Relaxed structures: P63mc AlN(10-10) on Pnma SrCO3(001)

2 cells of AlN(10-10) on 1 of SrCO3(001), with [0001] along [010]; the film is strained by +2.7% and −4.7% in the plane and +0.8% along its normal. The learned potential PET-MAD placed the film on the substrate, for up to three pairs of terminations. DFT then relaxed up to 6 Å on each side of the interface, with the rest of the substrate held and the rest of the film rigid, and the same atoms of each slab alone.

The interface (28 Al, 10 C, 28 N, 30 O and 10 Sr atoms), relaxed in r2SCAN+rVV10:
106
Lattice="5.1074 0 0 0 5.9142 0 0 0 51.84" pbc="T T F"
O 3.828 0.753 6.67
Sr 1.277 1.605 6.91
O 2.707 3.472 7.519
O 4.954 3.467 7.522
C 3.83 0.563 7.927
C 3.829 3.491 8.139
O 2.721 0.512 8.596
O 4.94 0.505 8.593
O 3.829 3.569 9.435
Sr 1.277 4.474 9.477
Sr 3.832 1.447 10.866
O 1.277 2.358 10.905
O 0.158 5.388 11.685
O 2.395 5.388 11.685
C 1.277 2.432 12.187
C 1.277 5.389 12.335
O 0.158 2.431 12.837
O 2.395 2.431 12.837
O 1.277 5.327 13.624
Sr 3.831 4.395 13.659
O 3.831 0.587 15.101
Sr 1.277 1.519 15.066
O 2.712 3.483 15.888
O 4.949 3.483 15.888
C 3.831 0.525 16.39
C 3.831 3.482 16.538
O 2.712 0.526 17.04
O 4.949 0.526 17.04
O 3.831 3.544 17.828
Sr 1.277 4.476 17.863
Sr 3.831 1.438 19.269
O 1.277 2.37 19.305
O 0.158 5.388 20.092
O 2.395 5.388 20.092
C 1.277 2.432 20.593
C 1.277 5.389 20.742
O 0.158 2.431 21.244
O 2.395 2.431 21.244
O 1.272 5.322 22.026
Sr 3.818 4.405 22.174
Sr 1.363 1.537 23.408
O 3.461 0.27 24
O 4.942 3.346 24.257
O 2.753 3.219 24.442
C 3.905 3.167 25.003
C 4.101 0.218 25.128
O 0.23 0.477 25.176
Sr 1.282 4.376 26.132
O 3.479 5.766 26.196
O 4.05 3.009 26.265
N 1.629 2.92 28.098
Al 3.443 2.89 28.134
Al 3.412 5.858 28.148
N 1.601 5.802 28.153
Al 0.977 1.41 28.916
N 4.166 1.417 28.941
N 4.171 4.372 28.963
Al 0.98 4.358 29.073
N 1.595 1.415 30.751
Al 3.5 1.414 30.761
N 1.609 4.363 30.823
Al 3.507 4.369 30.781
Al 0.962 2.875 31.708
N 4.156 2.886 31.701
Al 0.963 5.86 31.702
N 4.156 5.853 31.699
N 1.603 2.891 33.472
Al 3.512 2.89 33.486
N 1.603 5.848 33.472
Al 3.512 5.847 33.486
Al 0.958 1.412 34.409
N 4.155 1.412 34.422
Al 0.958 4.369 34.409
N 4.155 4.369 34.422
N 1.603 1.412 36.179
Al 3.512 1.411 36.193
N 1.603 4.369 36.179
Al 3.512 4.369 36.193
Al 0.958 2.891 37.116
N 4.155 2.89 37.13
Al 0.958 5.848 37.116
N 4.155 5.847 37.13
N 1.603 2.891 38.887
Al 3.512 2.89 38.9
N 1.603 5.848 38.887
Al 3.512 5.847 38.9
Al 0.958 1.412 39.823
N 4.155 1.412 39.837
Al 0.958 4.369 39.823
N 4.155 4.369 39.837
N 1.609 1.411 41.596
Al 3.523 1.411 41.614
N 1.609 4.368 41.596
Al 3.523 4.368 41.614
Al 0.941 2.89 42.489
N 4.157 2.889 42.537
Al 0.941 5.847 42.489
N 4.157 5.847 42.537
N 1.634 2.889 44.318
N 1.634 5.846 44.318
Al 3.545 2.889 44.394
Al 3.545 5.846 44.394
Al 0.821 1.411 44.991
Al 0.821 4.368 44.991
N 4.189 1.41 45.202
N 4.189 4.367 45.202

The strained slab of P63mc AlN(10-10) alone (28 Al and 28 N atoms), relaxed in r2SCAN+rVV10:
56
Lattice="5.1074 0 0 0 5.9142 0 0 0 30.24" pbc="T T F"
N 1.609 2.904 6.554
N 1.609 5.861 6.554
Al 3.347 2.904 6.776
Al 3.347 5.861 6.776
Al 0.967 1.426 7.365
Al 0.967 4.383 7.365
N 4.163 1.426 7.453
N 4.163 4.383 7.453
N 1.58 1.426 9.225
N 1.58 4.383 9.225
Al 3.475 1.426 9.275
Al 3.475 4.383 9.275
Al 0.948 2.905 10.151
N 4.138 2.905 10.178
Al 0.948 5.862 10.151
N 4.138 5.862 10.178
N 1.579 2.906 11.937
N 1.579 5.863 11.937
Al 3.488 2.905 11.951
Al 3.488 5.862 11.951
Al 0.933 1.427 12.874
N 4.131 1.427 12.888
Al 0.933 4.384 12.874
N 4.131 4.384 12.888
N 1.579 1.427 14.644
N 1.579 4.384 14.644
Al 3.488 1.426 14.658
Al 3.488 4.383 14.658
Al 0.933 2.906 15.581
N 4.131 2.905 15.595
Al 0.933 5.863 15.581
N 4.131 5.862 15.595
N 1.579 2.906 17.352
Al 3.488 2.905 17.365
N 1.579 5.863 17.352
Al 3.488 5.862 17.365
Al 0.933 1.427 18.288
N 4.131 1.427 18.302
Al 0.933 4.384 18.288
N 4.131 4.384 18.302
N 1.585 1.426 20.061
Al 3.498 1.426 20.079
N 1.585 4.383 20.061
Al 3.498 4.383 20.079
Al 0.917 2.905 20.954
N 4.132 2.904 21.002
Al 0.917 5.862 20.954
N 4.132 5.861 21.002
N 1.61 2.904 22.783
N 1.61 5.861 22.783
Al 3.521 2.904 22.859
Al 3.521 5.861 22.859
Al 0.797 1.426 23.456
Al 0.797 4.383 23.456
N 4.165 1.425 23.667
N 4.165 4.382 23.667
